Relaxed structures: P63/mmc Mg(10-11) on Cmcm ZrSi2(021)

8 cells of Mg(10-11) on 5 of ZrSi2(021), with [1-543] along [31-2]; the film is strained by +1.8% and +0.7% in the plane and −0.9% along its normal. The learned potential PET-MAD placed the film on the substrate, for up to three pairs of terminations. DFT then relaxed up to 6 Å on each side of the interface, with the rest of the substrate held and the rest of the film rigid, and the same atoms of each slab alone.

The strained slab of P63/mmc Mg(10-11) alone (Mg80), relaxed in r2SCAN+rVV10:
80
Lattice="5.523 8.2624 0 -12.8871 8.2624 0 0 0 23.04" pbc="T T F"
Mg -2.605 4.35 6.555
Mg 0.387 5.382 6.555
Mg 3.378 6.415 6.555
Mg -9.048 8.481 6.555
Mg -6.057 9.514 6.555
Mg -3.065 10.546 6.555
Mg -0.073 11.579 6.555
Mg -6.517 15.71 6.555
Mg -1.546 1.266 6.91
Mg 1.445 2.298 6.91
Mg -7.99 5.397 6.91
Mg -4.998 6.429 6.91
Mg -2.007 7.462 6.91
Mg 0.985 8.495 6.91
Mg -8.45 11.593 6.91
Mg -5.459 12.626 6.91
Mg -3.655 2.538 8.911
Mg -0.663 3.571 8.911
Mg 2.329 4.604 8.911
Mg -10.098 6.67 8.911
Mg -7.106 7.702 8.911
Mg -4.115 8.735 8.911
Mg -1.123 9.768 8.911
Mg -7.567 13.899 8.911
Mg -6.059 4.662 9.343
Mg -3.068 5.695 9.343
Mg -0.076 6.728 9.343
Mg 2.916 7.76 9.343
Mg -12.503 8.793 9.343
Mg -9.511 9.826 9.343
Mg -6.52 10.859 9.343
Mg -3.528 11.892 9.343
Mg -1.722 1.79 11.321
Mg 1.269 2.823 11.321
Mg -8.166 5.921 11.321
Mg -5.174 6.954 11.321
Mg -2.183 7.987 11.321
Mg 0.809 9.02 11.321
Mg -8.626 12.118 11.321
Mg -5.635 13.151 11.321
Mg -4.127 3.913 11.72
Mg -1.135 4.946 11.72
Mg 1.856 5.978 11.72
Mg -10.571 8.044 11.72
Mg -7.579 9.077 11.72
Mg -4.587 10.11 11.72
Mg -1.596 11.142 11.72
Mg -8.039 15.274 11.72
Mg 0.21 1.04 13.699
Mg -6.234 5.171 13.699
Mg -3.242 6.204 13.699
Mg -0.25 7.237 13.699
Mg 2.741 8.27 13.699
Mg -9.686 10.335 13.699
Mg -6.694 11.368 13.699
Mg -3.702 12.401 13.699
Mg -2.191 3.166 14.129
Mg 0.801 4.199 14.129
Mg -8.634 7.297 14.129
Mg -5.643 8.33 14.129
Mg -2.651 9.363 14.129
Mg 0.341 10.396 14.129
Mg -9.094 13.494 14.129
Mg -6.103 14.527 14.129
Mg -4.303 4.435 16.134
Mg -1.312 5.468 16.134
Mg 1.68 6.501 16.134
Mg 4.672 7.534 16.134
Mg -10.747 8.566 16.134
Mg -7.755 9.599 16.134
Mg -4.764 10.632 16.134
Mg -1.772 11.665 16.134
Mg -0.25 2.386 16.485
Mg -6.694 6.517 16.485
Mg -3.702 7.55 16.485
Mg -0.71 8.583 16.485
Mg 2.281 9.616 16.485
Mg -10.146 11.681 16.485
Mg -7.154 12.714 16.485
Mg -4.162 13.747 16.485
